Relaxed structures: Pm-3m TiRu(110) on Fd-3m Bi2Sn2O7(110)

6 cells of TiRu(110) on 1 of Bi2Sn2O7(110), with [1-12] along [1-10]; the film is strained by +0.0% and +0.0% in the plane and +0.1% along its normal. The learned potential PET-MAD placed the film on the substrate, for up to three pairs of terminations. DFT then relaxed up to 6 Å on each side of the interface, with the rest of the substrate held and the rest of the film rigid, and the same atoms of each slab alone.

The interface (20 Bi, 70 O, 36 Ru, 20 Sn and 36 Ti atoms), relaxed in r2SCAN+rVV10:
182
Lattice="7.5026 0 0 0 10.6103 0 0 0 46.08" pbc="T T F"
O 1.162 7.92 7.057
O 5.667 8.4 7.127
Bi 3.982 9.717 7.443
Sn 7.355 9.354 7.609
O 1.327 0.117 7.807
O 5.915 0.245 7.87
Bi 1.624 6.994 8.881
O 3.705 0.93 9.002
O 3.426 8.52 9.116
O 4.085 4.672 9.333
Sn 1.729 1.243 9.411
O 7.471 2.264 9.431
O 0.13 8.498 9.442
Sn 5.66 1.369 9.522
O 7.377 5.555 9.477
Bi 5.396 6.329 9.556
O 2.171 2.694 10.808
O 5.955 10.568 10.916
O 1.603 10.588 10.98
O 5.252 2.572 11.055
Bi 0.252 4.082 11.146
Sn 3.759 3.959 11.216
Bi 3.635 9.12 11.348
Sn 7.491 9.263 11.327
O 5.225 5.378 11.596
O 5.96 7.955 11.636
O 2.199 5.226 11.661
O 1.601 8.015 11.669
O 3.751 0 13.155
Bi 1.876 1.326 13.155
Bi 5.627 1.326 13.155
O 0 2.653 13.155
O 3.751 3.116 13.155
O 0 5.769 13.155
Sn 1.876 6.631 13.155
Sn 5.627 6.631 13.155
O 3.751 7.494 13.155
O 0 10.147 13.155
O 2.203 5.305 14.703
O 5.299 5.305 14.703
O 1.548 7.958 14.703
O 5.955 7.958 14.703
Bi 0 3.979 15.031
Sn 3.751 3.979 15.031
Sn 0 9.284 15.031
Bi 3.751 9.284 15.031
O 1.548 0 15.358
O 5.955 0 15.358
O 2.203 2.653 15.358
O 5.299 2.653 15.358
O 3.751 0.463 16.906
Sn 1.876 1.326 16.906
Sn 5.627 1.326 16.906
O 0 2.189 16.906
O 3.751 4.842 16.906
O 0 5.305 16.906
Bi 1.876 6.631 16.906
Bi 5.627 6.631 16.906
O 3.751 7.958 16.906
O 0 8.421 16.906
O 1.548 0 18.454
O 5.955 0 18.454
O 2.203 2.653 18.454
O 5.299 2.653 18.454
Bi 0 3.979 18.782
Sn 3.751 3.979 18.782
Sn 0 9.284 18.782
Bi 3.751 9.284 18.782
O 2.203 5.305 19.11
O 5.299 5.305 19.11
O 1.548 7.958 19.11
O 5.955 7.958 19.11
O 7.502 5.749 20.624
Sn 5.64 6.645 20.61
Bi 2.071 1.533 20.719
O 0.041 2.557 20.695
O 3.686 3.171 20.652
Sn 1.86 6.571 20.659
O 3.73 7.443 20.705
O 7.373 10.101 20.689
Bi 5.826 1.107 20.767
O 3.706 10.348 20.903
O 1.455 8.067 21.986
O 5.333 5.305 22.119
O 5.985 7.899 22.186
O 2.291 5.316 22.264
Sn 3.829 3.973 22.533
Bi 3.332 8.997 22.518
Bi 7.326 4.109 22.594
Sn 7.432 9.285 22.603
O 2.466 2.478 22.811
O 6.114 0.197 22.884
O 5.478 2.775 22.886
O 1.607 10.439 23.043
Bi 5.507 6.765 24.191
O 7.134 5.545 24.308
O 0.261 2.34 24.379
O 4.052 4.768 24.42
Sn 1.985 1.313 24.494
Sn 5.926 1.514 24.481
O 7.094 8.482 24.461
Bi 2.054 5.346 24.848
O 2.434 7.433 24.821
Sn 0.938 8.278 25.926
Bi 3.994 10.321 25.973
O 1.189 10.381 25.977
O 2.436 2.626 27.041
O 4.989 7.156 27.045
O 2.394 5.488 27.094
O 6.412 10.055 27.097
Ti 0.712 10.443 27.832
Ti 3.342 6.935 28.059
Ti 5.779 8.585 28.093
Ti 3.303 1.584 28.305
Ti 5.844 3.359 28.304
Ti 0.804 5.246 28.251
Ru 5.708 0.8 28.426
Ru 0.797 2.626 28.386
Ru 3.289 4.144 28.375
Ru 5.879 5.878 28.427
Ru 0.79 7.83 28.451
Ru 3.298 9.582 28.468
Ti 7.066 1.555 30.396
Ti 2.037 3.365 30.44
Ti 4.541 5.143 30.41
Ru 2.053 6.019 30.45
Ti 7.016 6.891 30.444
Ru 4.533 7.765 30.448
Ti 2.031 8.695 30.428
Ti 4.577 10.415 30.442
Ru 2.028 0.718 30.466
Ru 4.547 2.495 30.486
Ru 7.044 4.224 30.484
Ru 7.034 9.543 30.48
Ru 5.797 0.707 32.632
Ti 3.291 1.592 32.59
Ru 0.791 2.471 32.634
Ti 5.799 3.352 32.594
Ru 3.293 4.248 32.629
Ti 0.796 5.123 32.6
Ru 5.792 6.008 32.628
Ti 3.296 6.897 32.597
Ru 0.796 7.776 32.624
Ti 5.8 8.665 32.602
Ru 3.295 9.546 32.63
Ti 0.791 10.438 32.597
Ru 2.043 0.705 34.749
Ru 4.544 2.473 34.749
Ru 7.045 4.241 34.749
Ru 2.043 6.01 34.749
Ru 4.544 7.778 34.749
Ru 7.045 9.547 34.749
Ti 7.043 1.589 34.776
Ti 2.042 3.357 34.776
Ti 4.543 5.126 34.776
Ti 7.043 6.894 34.776
Ti 2.042 8.662 34.776
Ti 4.543 10.431 34.776
Ru 5.797 0.705 36.92
Ru 0.795 2.474 36.92
Ru 3.296 4.242 36.92
Ru 5.797 6.01 36.92
Ru 0.795 7.779 36.92
Ru 3.296 9.547 36.92
Ti 3.297 1.592 36.987
Ti 5.798 3.361 36.987
Ti 0.796 5.129 36.987
Ti 3.297 6.898 36.987
Ti 5.798 8.666 36.987
Ti 0.796 10.434 36.987
Ru 2.047 0.704 38.948
Ru 4.548 2.472 38.948
Ru 7.049 4.24 38.948
Ru 2.047 6.009 38.948
Ru 4.548 7.777 38.948
Ru 7.049 9.546 38.948
Ti 7.05 1.592 39.117
Ti 2.048 3.36 39.117
Ti 4.549 5.129 39.117
Ti 7.05 6.897 39.117
Ti 2.048 8.665 39.117
Ti 4.549 10.434 39.117

The strained slab of Pm-3m TiRu(110) alone (36 Ru and 36 Ti atoms), relaxed in r2SCAN+rVV10:
72
Lattice="7.5026 0 0 0 10.6103 0 0 0 24" pbc="T T F"
Ti 3.311 1.475 6.574
Ti 5.812 3.243 6.573
Ti 0.808 5.012 6.572
Ti 3.308 6.78 6.573
Ti 5.809 8.549 6.574
Ti 0.808 10.317 6.574
Ru 5.81 0.591 6.745
Ru 0.808 2.36 6.745
Ru 3.309 4.128 6.745
Ru 5.81 5.896 6.745
Ru 0.809 7.664 6.745
Ru 3.31 9.432 6.745
Ti 7.059 1.475 8.727
Ti 2.058 3.243 8.726
Ti 4.559 5.011 8.726
Ti 7.06 6.78 8.726
Ti 2.058 8.548 8.727
Ti 4.559 10.316 8.727
Ru 2.058 0.59 8.777
Ru 4.559 2.359 8.777
Ru 7.06 4.127 8.777
Ru 2.058 5.896 8.777
Ru 4.559 7.664 8.777
Ru 7.06 9.432 8.777
Ru 5.809 0.59 10.928
Ti 3.308 1.475 10.912
Ru 0.807 2.359 10.928
Ti 5.809 3.243 10.912
Ru 3.308 4.127 10.928
Ti 0.807 5.012 10.912
Ru 5.809 5.896 10.928
Ti 3.308 6.78 10.912
Ru 0.807 7.664 10.928
Ti 5.809 8.548 10.912
Ru 3.308 9.432 10.928
Ti 0.807 10.317 10.912
Ru 2.058 0.59 13.055
Ti 7.058 1.474 13.082
Ru 4.559 2.359 13.055
Ti 2.057 3.243 13.082
Ru 7.06 4.127 13.055
Ti 4.558 5.011 13.082
Ru 2.058 5.895 13.055
Ti 7.058 6.779 13.082
Ru 4.559 7.664 13.055
Ti 2.057 8.548 13.082
Ru 7.06 9.432 13.055
Ti 4.558 10.316 13.082
Ru 5.812 0.591 15.225
Ru 0.81 2.359 15.225
Ru 3.311 4.128 15.225
Ru 5.812 5.896 15.225
Ru 0.81 7.664 15.225
Ru 3.311 9.433 15.225
Ti 3.312 1.478 15.293
Ti 5.813 3.246 15.293
Ti 0.811 5.015 15.293
Ti 3.312 6.783 15.293
Ti 5.813 8.551 15.293
Ti 0.811 10.32 15.293
Ru 2.062 0.589 17.253
Ru 4.563 2.358 17.253
Ru 7.064 4.126 17.253
Ru 2.062 5.894 17.253
Ru 4.563 7.663 17.253
Ru 7.064 9.431 17.253
Ti 7.065 1.477 17.423
Ti 2.063 3.246 17.423
Ti 4.564 5.014 17.423
Ti 7.065 6.783 17.423
Ti 2.063 8.551 17.423
Ti 4.564 10.319 17.423
